Relaxed structures: In0.1875Ga0.8125As0.0625Sb0.9375/In0.25Al0.5625Ga0.1875As0.25Sb0.75 on GaSb(001)

Each layer is strained to the substrate's lattice, and an alloy is one quasirandom cell.

Bulk In0.25Al0.5625Ga0.1875As0.25Sb0.75, strained in its (001) plane (9 Al, 4 As, 3 Ga, 4 In and 12 Sb atoms), relaxed in r2SCAN+rVV10:
32
Lattice="8.6394 0 0 0 8.6394 0 0 0 12.2712" pbc="T T T"
Al 4.314 0.154 0.594
Al 0.011 0.036 0.698
Al 4.413 4.186 0.729
Ga 8.562 4.258 0.815
Sb 2.176 0.113 2.2
Sb 6.468 0.094 2.181
Sb 2.173 4.214 2.212
As 6.469 4.206 2.182
Al 6.504 2.267 3.735
In 6.489 6.372 3.727
Al 2.138 2.172 3.849
In 2.145 6.475 3.82
Sb 4.34 2.139 5.285
Sb 8.626 2.21 5.39
Sb 4.345 6.51 5.472
Sb 8.614 6.428 5.569
Al 4.315 0.056 6.902
Ga 8.636 0.058 6.936
Ga 0.009 4.25 7.112
In 4.302 4.267 7.088
Sb 6.466 0.122 8.423
Sb 2.165 0.027 8.495
As 6.556 4.195 8.489
As 2.079 4.282 8.565
Al 2.144 6.359 9.932
In 6.494 6.401 9.912
Al 2.244 2.271 10.016
Al 6.396 2.258 9.996
As 4.336 2.228 11.43
Sb 8.626 2.196 11.452
Sb 0.067 6.426 11.581
Sb 4.25 6.44 11.552

A superlattice of the two layers (14 Al, 6 As, 24 Ga, 10 In and 42 Sb atoms), relaxed in r2SCAN:
96
Lattice="8.6394 0 0 0 8.6394 0 0 0 37.0276" pbc="T T T"
In 8.615 0.028 0.812
Ga 4.327 4.302 0.821
Ga 8.628 4.301 0.837
Ga 4.345 0.047 0.871
Sb 2.175 4.313 2.336
Sb 6.461 4.308 2.365
Sb 2.231 0.006 2.459
Sb 6.408 0.014 2.487
Ga 2.189 2.211 3.922
Ga 6.449 2.196 3.949
Ga 2.193 6.426 3.936
Ga 6.448 6.444 3.929
Sb 0.008 2.26 5.398
Sb 8.628 6.37 5.416
Sb 4.31 2.186 5.493
Sb 4.333 6.448 5.516
In 0.031 0.007 6.996
Ga 4.303 0.012 6.996
Ga 4.398 4.299 7.065
Ga 8.57 4.298 7.062
As 6.469 4.233 8.448
Sb 2.181 4.32 8.54
Sb 6.394 0.096 8.561
Sb 2.256 8.637 8.654
Ga 6.445 2.299 10.015
In 6.445 6.356 10.019
Ga 2.197 2.201 10.115
Ga 2.207 6.438 10.117
Sb 8.62 2.27 11.542
Sb 0.074 6.383 11.619
Sb 4.34 2.207 11.661
Sb 4.259 6.454 11.743
In 0.004 0.025 13.186
Ga 4.316 0.025 13.2
Ga 0.019 4.308 13.209
Ga 4.306 4.31 13.252
Sb 6.487 4.326 14.73
Sb 2.244 0.009 14.846
Sb 2.157 4.301 14.771
Sb 6.394 8.628 14.801
Ga 2.182 2.189 16.336
Ga 6.455 2.176 16.259
Ga 2.18 6.439 16.334
Ga 6.456 6.455 16.3
Sb 4.35 2.189 17.845
Sb 8.608 2.166 17.78
Sb 8.615 6.444 17.826
Sb 4.342 6.436 17.885
Al 8.627 0.006 19.304
Al 4.334 0.012 19.357
Ga 8.538 4.278 19.368
Al 4.439 4.289 19.457
Sb 2.132 0.064 20.845
Sb 2.132 4.248 20.818
As 6.511 4.227 20.847
Sb 6.509 0.069 20.877
Al 2.125 2.176 22.434
Al 6.516 2.272 22.38
In 6.532 6.363 22.42
In 2.101 6.457 22.494
Sb 4.324 2.141 23.891
Sb 0 2.213 24.021
Sb 4.337 6.507 24.1
Sb 8.616 6.419 24.272
Al 4.307 0.06 25.52
Ga 0 0.071 25.578
In 4.296 4.26 25.712
Ga 0.012 4.229 25.77
Sb 6.46 0.129 27.042
Sb 2.166 0.03 27.124
As 6.55 4.191 27.123
As 2.082 4.277 27.205
In 6.498 6.408 28.535
Al 2.239 2.266 28.642
Al 6.398 2.256 28.62
Al 2.137 6.361 28.558
As 4.334 2.224 30.027
Sb 8.625 2.192 30.083
Sb 0.068 6.432 30.218
Sb 4.246 6.446 30.158
Al 4.308 0.164 31.457
Al 0.012 0.043 31.617
Al 4.406 4.18 31.579
Ga 8.563 4.255 31.719
As 6.432 4.202 33.043
Sb 2.202 0.137 33.091
Sb 6.436 0.106 33.055
Sb 2.206 4.201 33.092
Al 6.448 2.274 34.607
In 6.415 6.376 34.567
In 2.214 6.481 34.669
Al 2.181 2.179 34.764
Sb 8.597 2.267 36.185
Sb 4.354 2.172 36.286
Sb 8.608 6.384 36.276
Sb 4.347 6.498 36.423
